Relaxed surfaces of AlGaBe3Si6O18 (P-31c)

Miller indices refer to the conventional cell with roughly a = 9.3 Å, c = 9.2 Å. A slab's termination, or an adsorbate's site, needn't be the most stable one. Unless it was free, the lattice is the bulk crystal's, which may come from another functional.

A (10-11) slab (4 Al, 12 Be, 4 Ga, 72 O and 24 Si atoms), relaxed in r2SCAN:
116
Lattice="9.2744 0 0 4.6372 12.2172 0 0 0 26.1447" pbc="T T F"
O 5.325 4.833 7.088
O 2.839 6.743 7.543
O 3.875 1.716 7.613
O 10.17 11.814 7.579
Ga 4.383 3.417 7.8
O 0.81 1.928 7.926
Si 6.005 5.891 8.021
Si 4.193 0.286 8.298
O 2.761 4.081 8.269
O 7.527 5.693 8.342
O 5.441 9.923 8.317
O 7.507 11.617 8.447
Be 1.829 2.784 8.525
Si 2.359 5.723 8.583
O 5.352 7.135 8.718
Be 4.779 8.65 8.719
O 7.47 1.124 8.864
O 10.042 5.459 8.905
Si 11.057 12.089 8.943
Be 7.073 2.593 9.064
O 5.658 3.266 9.231
Si 6.255 10.942 9.239
Al 9.349 1.56 9.447
O 8.324 3.395 9.354
Si 8.612 4.989 9.375
O 11.816 10.798 9.515
O 5.055 0.4 9.74
O 5.346 12.103 9.975
O 1.637 2.521 10.132
O 3.023 6.015 10.096
O 3.942 8.591 10.071
O 6.854 10.099 10.507
Al 4.561 6.9 10.639
Si 12.324 9.813 10.688
Si 5.369 3.713 10.808
O 5.62 5.318 10.87
O 8.281 5.511 10.874
O 3.903 3.305 11.233
O 8.599 1.371 11.272
O 6.233 7.58 11.269
O 11.046 9.202 11.43
Si 2.314 3.093 11.464
Be 4.683 12.12 11.49
O 6.488 2.937 11.624
Be 2.346 5.995 11.572
Be 6.947 6.12 11.552
Si 6.973 8.995 11.645
O 13.238 10.662 11.723
O 10.972 4.538 11.863
O 8.525 8.663 11.859
O 10.325 6.794 12.188
O 3.701 6.691 12.263
Si 10.018 8.375 12.337
Si 7.737 2.224 12.356
Ga 9.265 5.172 12.588
O 2.143 2.08 12.691
O 5.321 12.146 13.037
O 8.591 3.384 13.108
O 7.524 5.989 13.079
O 6.387 9.541 13.066
O 7.131 1.233 13.454
Ga 4.647 10.358 13.556
Si 1.537 1.089 13.789
Si 3.893 7.156 13.808
O 10.21 8.84 13.881
O 3.587 8.736 13.957
O 5.386 6.867 14.286
O 12.214 10.992 14.282
O 9.948 4.868 14.422
O 2.786 0.376 14.521
Si 6.939 6.536 14.499
Be 6.964 9.411 14.593
Be 11.565 9.536 14.573
Si 6.96 0.221 14.681
Be 9.229 3.41 14.655
O 2.866 6.328 14.715
O 5.372 0.008 14.912
O 9.95 1.942 14.873
O 7.678 7.951 14.876
O 5.631 10.019 15.271
O 8.292 10.212 15.275
Si 8.543 11.817 15.336
Si 10.862 5.718 15.456
Al 9.35 8.63 15.506
O 7.058 5.432 15.638
O 7.638 0.792 16.013
O 10.889 9.515 16.049
O 9.97 6.94 16.074
O 8.566 3.427 16.169
O 4.219 2.913 16.405
O 2.096 4.732 16.63
Al 9.2 1.753 16.697
Si 5.3 10.541 16.77
O 5.588 12.135 16.79
O 3.617 0.047 16.914
Si 7.656 4.589 16.906
Be 2.201 0.72 17.08
Si 2.855 3.441 17.202
O 3.87 10.072 17.239
O 1.805 2.189 17.281
Be 9.133 6.88 17.426
O 8.559 8.395 17.427
Be 7.446 0.529 17.619
Si 11.553 9.807 17.562
O 6.405 3.914 17.698
Si 5.082 3.027 17.847
O 8.471 5.608 17.828
O 6.384 9.838 17.803
O 11.151 11.449 17.876
Si 7.907 9.64 18.123
O 8.464 1.385 18.218
Ga 9.529 12.113 18.345
O 5.399 1.597 18.531
O 3.742 3.717 18.565
O 11.073 8.787 18.601
O 8.586 10.697 19.057

A (11-20) slab (6 Al, 18 Be, 6 Ga, 108 O and 36 Si atoms), relaxed in r2SCAN with the first 64 atoms held:
174
Lattice="9.206 0 0 0 16.0637 0 0 0 27.8516" pbc="T T F"
Ga 2.301 5.355 11.607
Al 6.904 5.355 11.607
Be 6.904 7.998 11.607
Be 2.301 8.066 11.607
Al 2.301 10.709 11.607
Ga 6.904 10.709 11.607
O 0.045 2.488 12.347
Si 4.611 3.096 12.345
O 5.942 6.848 12.304
O 3.267 6.933 12.303
O 7.87 9.131 12.303
O 1.339 9.215 12.304
Si 0.008 12.967 12.345
O 4.648 13.576 12.347
O 3.267 3.963 12.626
O 5.942 4.004 12.553
O 1.339 12.059 12.553
O 7.87 12.101 12.626
O 7.866 5.211 13.249
Si 4.611 7.123 13.194
Si 0.008 8.941 13.194
O 3.263 10.853 13.249
O 1.336 5.168 13.322
O 5.938 10.896 13.322
O 4.648 1.884 13.392
O 0.045 14.179 13.392
O 0.045 7.428 13.72
O 4.648 8.635 13.72
Si 0.008 2.187 13.92
Be 6.904 4.033 13.896
Si 9.198 5.844 13.932
Si 4.595 10.219 13.932
Be 2.301 12.031 13.896
Si 4.611 13.876 13.92
Be 2.301 3.999 13.955
Be 6.904 12.065 13.955
O 9.161 0.604 14.132
O 4.558 15.46 14.132
O 7.87 2.864 14.529
O 4.558 6.148 14.46
O 9.161 9.916 14.46
O 3.267 13.2 14.529
O 1.339 2.821 14.602
O 5.942 13.243 14.602
Si 4.595 0.909 14.658
Si 9.198 15.155 14.658
O 5.938 4.069 15.225
O 1.336 11.994 15.225
O 3.263 4.028 15.299
O 7.866 12.036 15.299
O 5.938 1.099 15.548
O 3.263 1.183 15.548
Si 4.595 4.935 15.506
O 9.161 5.544 15.505
O 4.558 10.52 15.505
Si 9.198 11.128 15.506
O 7.866 14.88 15.548
O 1.336 14.965 15.548
Be 2.301 0.034 16.244
Al 2.301 2.677 16.244
Ga 6.904 2.677 16.244
Ga 2.301 13.386 16.244
Al 6.904 13.386 16.244
Be 6.904 16.03 16.244
O 7.881 0.897 7.419
O 5.244 14.943 7.351
O 1.736 4.274 7.586
O 2.946 11.723 7.6
Ga 7.477 2.557 7.681
O 0.369 10.74 7.785
Be 1.426 11.865 7.825
Be 3.2 4.075 7.912
O 4.328 5.106 7.853
O 1.106 1.495 8.022
O 8.249 4.102 8.141
Al 6.046 13.644 8.072
O 5.543 12.006 8.239
Be 2.54 1.28 8.275
O 1.026 13.247 8.319
O 3.563 2.499 8.366
Si 9.044 0.768 8.601
Si 0.598 4.568 8.611
Si 4.044 11.379 8.636
O 3.024 15.954 8.644
O 6.078 3.113 8.675
O 7.598 13.271 8.721
Si 4.529 15.536 8.681
O 0.22 6.106 8.843
O 4.45 9.843 8.792
O 5.416 0.721 9.211
Si 9.111 13.785 9.248
O 9.029 15.383 9.182
Si 4.861 2.227 9.309
Si 4.486 5.764 9.3
Si 0.128 10.232 9.268
Be 6.944 11.881 9.327
Be 6.925 4.305 9.358
O 4.44 7.372 9.429
O 9.198 8.615 9.416
O 4.966 14.255 9.71
O 8.513 1.716 9.866
O 5.955 5.355 9.947
O 7.865 10.777 9.85
Si 0.023 7.161 10.037
Si 4.551 8.843 10.036
O 0.913 3.838 10.126
O 3.293 5.059 10.126
O 1.296 10.819 10.186
O 3.691 11.996 10.258
O 7.707 3.982 10.727
O 6.163 12.217 10.71
O 4.595 2.534 10.842
Si 8.934 2.943 10.833
Si 4.806 13.051 10.845
O 9.165 13.492 10.833
O 7.889 6.848 10.915
O 5.925 9.096 10.881
O 1.318 6.927 10.991
O 3.295 9.196 11.001
O 7.888 1.105 16.861
O 1.317 1.184 16.937
O 5.911 14.899 16.851
Si 0.272 5.089 17.018
O 4.611 5.498 17.009
O 0.041 10.604 17.019
Si 4.4 11.045 17.007
O 3.28 15 16.971
O 1.499 4.05 17.125
O 3.043 11.879 17.142
O 5.515 12.1 17.593
O 5.912 2.972 17.725
O 8.293 4.194 17.726
O 7.91 13.277 17.666
Si 9.183 0.871 17.815
Si 4.655 15.253 17.815
O 3.251 2.677 17.905
O 0.693 6.316 17.985
O 1.341 13.319 18.002
O 4.24 9.841 18.142
O 4.766 0.66 18.422
O 0.008 15.481 18.436
Be 2.281 3.727 18.494
Si 4.345 5.805 18.543
Be 2.262 12.214 18.524
Si 4.72 2.268 18.552
O 3.79 7.311 18.641
Si 0.095 10.311 18.604
Si 9.078 13.864 18.583
O 0.177 8.713 18.67
O 8.986 1.926 19.009
O 1.608 10.825 19.131
O 4.756 14.253 19.06
Si 8.608 3.464 19.241
O 3.128 4.919 19.177
O 6.182 8.142 19.208
Si 4.676 8.559 19.17
Si 5.162 12.716 19.216
Si 0.162 7.264 19.25
O 5.643 5.532 19.486
O 8.18 10.848 19.532
Be 6.666 6.752 19.576
O 3.663 12.09 19.612
O 0.957 3.93 19.711
O 8.1 6.537 19.83
Al 3.16 10.452 19.78
Be 6.006 3.957 19.94
O 4.877 2.926 19.999
Be 7.779 12.231 20.027
O 8.837 13.356 20.066
Ga 1.729 5.474 20.17
O 7.47 3.757 20.265
O 6.26 12.372 20.251
O 1.325 7.135 20.433
O 3.962 9.153 20.501

A (11-20) slab (10 Al, 30 Be, 10 Ga, 180 O and 60 Si atoms), relaxed in r2SCAN with the first 64 atoms held:
290
Lattice="9.206 0 0 0 16.0637 0 0 0 37.126" pbc="T T F"
Be 2.301 0.034 16.244
Al 2.301 2.677 16.244
Ga 6.904 2.677 16.244
Ga 2.301 13.386 16.244
Al 6.904 13.386 16.244
Be 6.904 16.03 16.244
O 7.87 1.099 16.94
O 1.339 1.183 16.941
O 5.942 14.88 16.941
O 3.267 14.965 16.94
Si 0.008 4.935 16.982
O 4.648 5.544 16.984
O 0.045 10.52 16.984
Si 4.611 11.128 16.982
O 1.339 4.028 17.19
O 5.942 12.036 17.19
O 7.87 4.069 17.264
O 3.267 11.994 17.264
Si 0.008 0.909 17.831
Si 4.611 15.155 17.831
O 3.263 2.821 17.886
O 7.866 13.243 17.886
O 5.938 2.864 17.96
O 0.045 6.148 18.029
O 4.648 9.916 18.029
O 1.336 13.2 17.96
O 4.648 0.604 18.357
O 0.045 15.46 18.357
Be 2.301 3.999 18.534
Be 6.904 12.065 18.534
Si 4.595 2.187 18.569
Be 6.904 4.033 18.592
Si 4.611 5.844 18.557
Si 0.008 10.219 18.557
Be 2.301 12.031 18.592
Si 9.198 13.876 18.569
O 4.558 7.428 18.769
O 9.161 8.635 18.769
O 9.161 1.884 19.097
O 4.558 14.179 19.097
O 3.267 5.168 19.166
O 5.942 5.211 19.24
O 1.339 10.853 19.24
O 7.87 10.896 19.166
Si 9.198 7.123 19.295
Si 4.595 8.941 19.295
O 1.336 3.963 19.862
O 7.866 4.004 19.936
O 3.263 12.059 19.936
O 5.938 12.101 19.862
O 4.558 2.488 20.142
Si 9.198 3.096 20.144
Si 4.595 12.967 20.144
O 9.161 13.576 20.142
O 7.866 6.848 20.185
O 1.336 6.933 20.186
O 5.938 9.131 20.186
O 3.263 9.215 20.185
Ga 2.301 5.355 20.882
Al 6.904 5.355 20.882
Be 6.904 7.998 20.882
Be 2.301 8.066 20.882
Al 2.301 10.709 20.882
Ga 6.904 10.709 20.882
O 7.896 0.975 7.343
O 5.357 14.967 7.325
O 1.699 4.256 7.549
O 2.976 11.736 7.532
Ga 7.483 2.61 7.755
Be 1.468 11.9 7.791
Be 3.159 4.054 7.882
O 4.24 5.126 7.932
O 0.45 10.748 7.856
O 1.132 1.428 8.047
Al 6.088 13.629 8.057
O 8.214 4.203 8.151
O 5.578 11.984 8.218
Be 2.568 1.24 8.278
O 1.055 13.287 8.274
O 3.552 2.501 8.365
Si 9.012 0.769 8.554
Si 0.591 4.588 8.599
Si 4.055 11.404 8.598
Si 4.625 15.558 8.649
O 3.106 15.927 8.607
O 6.049 3.189 8.684
O 7.633 13.214 8.704
O 4.384 9.858 8.836
O 0.343 6.137 8.904
O 5.457 0.774 9.196
Si 9.123 13.789 9.204
O 8.933 15.385 9.152
Si 4.858 2.266 9.309
Si 0.138 10.217 9.312
Be 6.935 11.864 9.342
Be 6.891 4.376 9.393
Si 4.428 5.797 9.365
O 0.004 8.604 9.439
O 4.368 7.404 9.479
O 5.084 14.268 9.665
O 8.42 1.774 9.764
O 7.852 10.742 9.839
O 5.917 5.422 9.985
O 0.875 3.809 10.057
Si 0.068 7.168 10.099
Si 4.508 8.872 10.086
O 3.703 12.073 10.137
O 3.292 5.12 10.278
O 1.206 10.766 10.362
O 4.587 2.577 10.842
Si 8.887 2.974 10.775
O 7.652 4.017 10.769
O 6.185 12.203 10.755
Si 4.822 13.057 10.791
O 0.011 13.47 10.785
O 7.896 6.844 10.923
O 5.916 9.101 10.889
O 1.324 7.007 11.128
O 3.268 9.188 11.099
Be 6.915 8.004 11.563
Ga 7.022 10.66 11.617
Al 6.825 5.431 11.663
Al 2.227 10.615 11.741
Ga 2.374 5.478 11.77
Be 2.309 8.091 11.818
O 0.074 2.469 12.245
O 4.505 13.633 12.244
Si 4.543 3.127 12.349
O 5.951 6.912 12.341
O 7.912 9.091 12.283
Si 0.111 12.953 12.289
O 3.264 6.991 12.533
O 1.517 12.169 12.55
O 3.132 3.862 12.646
O 5.806 4.108 12.61
O 1.396 9.191 12.598
O 8.047 12.008 12.659
O 3.361 10.901 13.227
O 1.272 5.152 13.316
O 7.802 5.206 13.276
Si 4.672 7.174 13.296
Si 9.173 8.917 13.289
O 6.029 10.904 13.319
O 0.049 14.187 13.331
O 4.662 1.883 13.359
Si 9.191 2.175 13.849
O 9.153 7.413 13.82
O 4.746 8.671 13.828
Be 6.843 4.025 13.895
Si 9.137 5.829 13.942
Si 4.676 10.26 13.931
Be 2.378 12.066 13.903
Be 6.993 12.082 13.922
Si 4.619 13.893 13.856
Be 2.235 3.965 13.967
O 9.158 0.593 14.07
O 4.566 15.475 14.08
O 7.833 2.836 14.449
O 4.658 6.149 14.515
O 9.016 9.913 14.523
O 3.314 13.219 14.544
O 5.979 13.271 14.494
Si 4.598 0.916 14.634
O 1.292 2.806 14.59
Si 9.197 15.144 14.614
O 1.359 11.971 15.208
O 3.238 4.04 15.293
O 5.918 4.02 15.25
O 7.887 12.092 15.316
O 5.932 1.094 15.544
O 3.262 1.188 15.528
Si 4.591 4.915 15.521
O 9.151 5.501 15.503
O 4.582 10.578 15.494
Si 9.195 11.149 15.516
O 7.87 14.889 15.529
O 1.334 14.963 15.524
O 0.055 2.531 21.623
Si 4.615 3.117 21.605
O 5.944 6.844 21.598
O 3.274 6.938 21.582
O 7.872 9.133 21.602
O 1.336 9.206 21.597
Si 0.011 12.947 21.61
O 4.624 13.517 21.632
O 5.968 3.992 21.833
O 1.319 12.004 21.81
O 3.288 4.011 21.876
O 7.847 12.125 21.918
O 7.914 5.226 22.536
Si 4.608 7.116 22.492
Si 0.009 8.951 22.512
O 4.548 1.883 22.611
O 3.227 10.824 22.632
O 5.892 10.877 22.582
O 0.19 14.183 22.603
O 1.372 5.196 22.677
O 4.64 8.621 23.046
O 0.048 7.439 23.056
Si 0.069 2.203 23.184
Be 2.363 4.006 23.231
Be 6.971 4.067 23.159
Be 2.213 12.014 23.204
Be 6.828 12.03 23.223
Si 4.53 13.835 23.195
O 0.053 0.619 23.306
Si 0.015 5.857 23.277
Si 4.587 10.202 23.27
O 4.46 15.424 23.298
Si 4.534 0.858 23.83
O 7.934 2.88 23.81
O 4.544 6.149 23.767
O 9.157 9.908 23.795
O 3.177 13.191 23.807
Si 0.033 15.178 23.837
O 1.404 2.826 23.85
O 5.845 13.195 23.899
O 3.4 3.924 24.516
O 6.074 4.17 24.48
O 1.159 12.088 24.467
O 7.81 14.904 24.528
O 5.942 1.041 24.593
O 7.689 11.927 24.576
O 3.255 1.12 24.785
Si 4.663 4.904 24.777
Si 9.095 11.143 24.837
O 1.294 15.004 24.843
O 9.132 5.563 24.881
O 4.701 10.463 24.882
Be 6.897 16.005 25.308
Ga 6.832 2.554 25.356
Al 6.979 13.481 25.385
Al 2.381 2.601 25.463
Ga 2.184 13.436 25.509
Be 2.291 0.028 25.563
O 7.882 1.025 25.998
O 5.938 14.908 26.027
O 1.31 1.188 26.203
O 3.29 14.994 26.237
O 4.619 5.455 26.284
O 9.195 10.626 26.341
Si 4.384 11.039 26.335
O 1.554 4.015 26.357
Si 0.319 5.058 26.351
O 3.021 11.892 26.371
O 5.914 2.912 26.848
O 8 13.33 26.764
Si 9.138 0.864 27.027
O 5.502 12.023 26.989
Si 4.697 15.224 27.04
O 3.289 2.61 27.141
O 8.331 4.223 27.069
O 1.354 13.354 27.287
O 0.786 6.257 27.362
O 4.122 9.827 27.461
O 4.838 0.628 27.647
Be 2.315 3.655 27.733
O 9.202 15.491 27.687
Si 4.778 2.235 27.761
Si 4.348 5.766 27.817
Be 2.271 12.232 27.784
Si 9.068 13.879 27.814
O 3.749 7.258 27.93
Si 0.083 10.306 27.922
O 0.273 8.711 27.974
O 8.863 1.894 28.222
O 4.822 14.238 28.29
O 3.157 4.842 28.442
O 1.573 10.882 28.422
Si 8.615 3.444 28.527
O 6.1 8.169 28.519
Si 4.58 8.538 28.477
Si 5.151 12.691 28.528
Si 0.194 7.263 28.572
O 5.654 5.531 28.761
Be 6.638 6.792 28.848
O 8.151 10.808 28.852
O 3.628 12.111 28.908
O 0.992 3.829 28.975
O 8.074 6.604 29.079
Al 3.118 10.466 29.069
O 4.966 2.906 29.194
Be 6.047 3.978 29.244
Be 7.737 12.196 29.335
O 8.756 13.348 29.27
Ga 1.723 5.422 29.371
O 7.507 3.776 29.577
O 6.23 12.36 29.594
O 1.31 7.057 29.783
O 3.849 9.128 29.801

A (0001) slab (4 Al, 12 Be, 4 Ga, 72 O and 24 Si atoms), relaxed in r2SCAN with the first 64 atoms held:
116
Lattice="9.2744 0 0 -4.6372 8.0319 0 0 0 32.3559" pbc="T T F"
O 5.334 1.183 11.577
O 2.995 2.821 11.577
O -1.019 3.963 11.573
O 5.583 4.028 11.577
O 1.715 5.168 11.573
O -0.696 6.933 11.573
Be 4.637 0.034 12.539
Al 4.637 2.677 12.539
Be 2.348 3.999 12.539
Be 6.926 3.999 12.539
Ga 0 5.355 12.539
O 3.94 1.183 13.501
O 6.279 2.821 13.501
O 1.019 3.963 13.505
O 3.692 4.028 13.501
O -1.715 5.168 13.505
O 0.696 6.933 13.505
Si 3.051 0.909 14.832
Si 6.962 2.187 14.832
O -0.739 2.488 14.796
Si 0.738 3.096 14.848
Si 3.899 4.935 14.832
Si -2.325 5.844 14.848
O 2.852 6.148 14.796
Si 1.587 7.123 14.848
O -2.113 7.428 14.796
O 6.75 0.604 14.885
O 1.785 1.884 14.885
O 5.377 5.544 14.885
O 3.941 1.099 16.176
O 6.352 2.864 16.176
O 0.945 4.004 16.18
O 3.618 4.069 16.176
O -1.642 5.211 16.18
O 0.697 6.848 16.18
Ga 4.637 2.677 17.142
Be -2.289 4.033 17.142
Be 2.289 4.033 17.142
Al 0 5.355 17.142
Be 0 7.998 17.142
O 5.333 1.099 18.108
O 2.922 2.864 18.108
O -0.945 4.004 18.104
O 5.656 4.069 18.108
O 1.642 5.211 18.104
O -0.697 6.848 18.104
O 2.524 0.604 19.399
O 7.49 1.884 19.399
Si -0.738 3.096 19.435
O 3.898 5.544 19.399
Si 2.325 5.844 19.435
Si -1.587 7.123 19.435
Si 6.224 0.909 19.451
Si 2.313 2.187 19.451
O 0.739 2.488 19.488
Si 5.375 4.935 19.451
O -2.852 6.148 19.488
O 2.113 7.428 19.488
O 5.334 1.183 20.783
O 2.995 2.821 20.783
O -1.019 3.963 20.779
O 5.583 4.028 20.783
O 1.715 5.168 20.779
O -0.696 6.933 20.779
O 6.615 3.394 6.74
O 3.412 4.542 6.961
O 0.347 6.669 6.998
Ga 4.985 3.896 7.06
Be 0.073 7.751 8.007
Be 7.034 3.659 8.161
Be 2.653 4.175 8.207
Al 0.025 5.493 8.188
O 5.275 0.887 8.815
O -0.812 3.964 8.789
O 2.828 2.86 8.892
O 5.785 4.239 8.916
O 1.618 5.205 8.948
O -0.932 6.736 9.017
O 7.337 2.019 10.006
O 3.852 5.455 10.113
Si 6.134 0.906 10.158
Si 2.295 2.216 10.235
Si -0.74 3.075 10.233
O 2.488 0.636 10.254
Si 5.363 4.973 10.291
Si 2.327 5.891 10.268
O 2.198 7.475 10.35
O 0.686 2.414 10.379
Si -1.718 7.156 10.352
O -3.032 6.279 10.559
Be 4.648 0.034 21.689
Be 2.342 3.99 21.689
Be 6.921 4.009 21.689
Al 4.637 2.678 21.764
Ga 0 5.355 21.762
O 1.076 3.743 22.636
O -1.933 5.228 22.636
O 0.857 7.091 22.636
O 3.83 1.02 22.667
O 6.476 2.807 22.666
O 3.606 4.204 22.666
Si 3.225 0.376 24.086
Si 7.336 2.604 24.085
Si 1.285 2.954 24.087
Si 3.351 5.05 24.085
Si -2.721 5.442 24.087
Si 1.437 7.667 24.086
O -0.302 2.597 24.348
O 2.539 6.471 24.348
O -2.236 6.995 24.349
O 6.898 1.041 24.368
O 2.09 1.537 24.369
O 4.924 5.452 24.368
O -2.318 4.026 24.88
O 2.31 4.01 24.88
O 0.009 8.026 24.88

A (10-10) slab (8 Al, 24 Be, 8 Ga, 144 O and 48 Si atoms), relaxed in r2SCAN with the first 116 atoms held:
232
Lattice="9.2744 0 0 0 18.4119 0 0 0 30.0037" pbc="T T F"
O 3.618 5.938 11.536
O 5.656 7.87 11.536
O 3.618 15.144 11.536
O 5.656 17.076 11.536
O 5.583 1.339 11.578
O 8.255 1.336 11.643
Be 2.348 2.301 11.607
Be 6.926 2.301 11.607
O 1.019 3.267 11.643
O 3.692 3.263 11.578
O 0.945 5.942 11.601
Be 2.289 6.904 11.572
Be 6.985 6.904 11.572
O 8.329 7.866 11.601
O 5.583 10.545 11.578
O 8.255 10.541 11.643
Be 2.348 11.507 11.607
Be 6.926 11.507 11.607
O 1.019 12.473 11.643
O 3.692 12.469 11.578
O 0.945 15.148 11.601
Be 2.289 16.11 11.572
Be 6.985 16.11 11.572
O 8.329 17.072 11.601
Si 0.738 4.611 12.509
Si 8.536 9.198 12.509
Si 0.738 13.817 12.509
Si 8.536 18.404 12.509
O 6.352 5.938 12.741
O 2.922 7.87 12.741
O 6.352 15.144 12.741
O 2.922 17.076 12.741
O 2.995 1.339 12.785
O 6.279 3.263 12.785
O 2.995 10.545 12.785
O 6.279 12.469 12.785
Al 4.637 2.301 12.928
Ga 4.637 6.904 12.928
Al 4.637 11.507 12.928
Ga 4.637 16.11 12.928
O 0.739 0.045 13.118
O 8.535 4.558 13.118
O 0.739 9.251 13.118
O 8.535 13.764 13.118
Si 2.313 0.008 13.418
Si 6.962 4.595 13.418
Si 2.313 9.214 13.418
Si 6.962 13.801 13.418
O 1.785 4.648 13.721
O 7.49 9.161 13.721
O 1.785 13.854 13.721
O 7.49 18.367 13.721
O 5.334 1.339 14.422
O 3.94 3.263 14.422
O 5.334 10.545 14.422
O 3.94 12.469 14.422
O 3.941 5.938 14.507
O 5.333 7.87 14.507
O 3.941 15.144 14.507
O 5.333 17.076 14.507
Si 6.224 0.008 14.696
Si 3.051 4.595 14.696
Si 6.224 9.214 14.696
Si 3.051 13.801 14.696
O 6.75 4.648 15.002
O 2.524 9.161 15.002
O 6.75 13.854 15.002
O 2.524 18.367 15.002
Be 4.637 2.301 15.571
Be 4.637 6.904 15.639
Be 4.637 11.507 15.571
Be 4.637 16.11 15.639
O 6.75 0.045 16.209
O 2.524 4.558 16.209
O 6.75 9.251 16.209
O 2.524 13.764 16.209
Si 6.224 4.611 16.514
Si 3.051 9.198 16.514
Si 6.224 13.817 16.514
Si 3.051 18.404 16.514
O 3.941 1.336 16.704
O 5.333 3.267 16.704
O 3.941 10.541 16.704
O 5.333 12.473 16.704
O 5.334 5.942 16.789
O 3.94 7.866 16.789
O 5.334 15.148 16.789
O 3.94 17.072 16.789
O 1.785 0.045 17.49
O 7.49 4.558 17.49
O 1.785 9.251 17.49
O 7.49 13.764 17.49
Si 2.313 4.611 17.793
Si 6.962 9.198 17.793
Si 2.313 13.817 17.793
Si 6.962 18.404 17.793
O 0.739 4.648 18.093
O 8.535 9.161 18.093
O 0.739 13.854 18.093
O 8.535 18.367 18.093
Ga 4.637 2.301 18.283
Al 4.637 6.904 18.283
Ga 4.637 11.507 18.283
Al 4.637 16.11 18.283
O 2.995 5.942 18.426
O 6.279 7.866 18.426
O 2.995 15.148 18.426
O 6.279 17.072 18.426
O 6.352 1.336 18.469
O 2.922 3.267 18.469
O 6.352 10.541 18.469
O 2.922 12.473 18.469
Si 0.738 0.008 18.702
Si 8.536 4.595 18.702
Si 0.738 9.214 18.702
Si 8.536 13.801 18.702
O 8.304 9.071 7.041
O 8.304 18.277 7.041
Be 0.394 8.709 7.796
Be 0.394 17.915 7.796
O 1.836 9.088 8.109
O 1.836 18.294 8.109
Be 8.348 3.17 8.205
O 7.372 4.296 8.213
Be 8.348 12.376 8.205
O 7.372 13.502 8.213
Si 7.734 0.182 8.515
Si 7.734 9.388 8.515
O 0.604 3.43 8.675
O 0.604 12.636 8.675
O 8.201 1.737 8.784
O 0.681 6.103 8.819
O 8.201 10.942 8.784
O 0.681 15.309 8.819
Si 1.389 4.752 9
Si 1.389 13.958 9
O 8.868 8.461 9.227
O 8.868 17.667 9.227
O 6.324 9.203 9.292
O 6.324 18.409 9.292
O 2.884 4.555 9.431
O 2.884 13.761 9.431
Si 2.278 9.174 9.647
Si 2.278 18.38 9.647
Si 7 4.641 9.73
Si 7 13.847 9.73
O 3.87 0.016 9.981
O 5.399 4.652 10.015
O 3.87 9.222 9.981
O 5.399 13.858 10.015
Ga 9.27 2.239 10.334
O 7.598 6.058 10.292
Al 0.005 7.053 10.259
Ga 9.27 11.445 10.334
O 7.598 15.263 10.292
Al 0.005 16.259 10.259
O 1.704 1.357 10.376
O 1.704 10.563 10.376
O 1.719 7.873 10.468
O 1.719 17.079 10.468
Si 5.349 0.004 10.608
O 7.63 3.414 10.629
Si 5.349 9.21 10.608
O 7.63 12.62 10.629
Si 3.959 4.6 10.685
Si 3.959 13.806 10.685
O 0.936 1.358 19.57
Be 6.973 2.407 19.586
O 8.325 3.244 19.56
O 5.646 3.308 19.631
O 8.241 5.9 19.621
Be 2.302 6.84 19.639
Be 6.943 6.831 19.599
O 1.028 7.916 19.64
O 0.936 10.564 19.57
Be 6.973 11.613 19.586
O 5.646 12.514 19.631
O 8.325 12.45 19.56
O 8.241 15.106 19.621
Be 2.302 16.046 19.639
Be 6.943 16.037 19.599
O 1.028 17.122 19.64
O 3.64 1.329 19.687
Be 2.27 2.351 19.656
O 5.587 5.948 19.66
O 3.689 7.856 19.685
O 3.64 10.535 19.687
Be 2.27 11.557 19.656
O 5.587 15.154 19.66
O 3.689 17.062 19.685
Si 5.242 4.608 20.538
Si 5.242 13.814 20.538
Si 3.857 9.2 20.56
Si 3.857 18.406 20.56
O 1.642 5.855 20.72
O 1.642 15.061 20.72
O 7.53 1.432 20.82
O 1.633 3.236 20.812
O 7.576 7.9 20.751
O 7.53 10.638 20.82
O 1.633 12.442 20.812
O 7.576 17.105 20.751
Si 6.86 0.046 20.998
Al 0.046 2.37 21.004
O 3.76 4.56 21.001
Si 6.86 9.252 20.998
Al 0.046 11.576 21.004
O 3.76 13.766 21.001
Ga 0.08 6.775 21.176
Ga 0.08 15.981 21.176
O 5.328 0.012 21.275
O 5.328 9.218 21.275
Si 2.244 4.563 21.64
Si 2.244 13.769 21.64
O 2.905 0.055 21.859
O 6.161 4.541 21.877
O 2.905 9.261 21.859
O 6.161 13.747 21.877
O 0.473 1.175 22.268
O 8.524 3.361 22.266
Si 7.689 4.639 22.27
Si 1.376 9.146 22.251
O 0.473 10.381 22.268
O 8.524 12.567 22.266
Si 7.689 13.845 22.27
Si 1.376 18.352 22.251
O 8.225 6.066 22.484
O 8.225 15.272 22.484
O 0.817 7.755 22.579
O 0.817 16.961 22.579
O 2.01 4.639 23.142
O 2.01 13.845 23.142
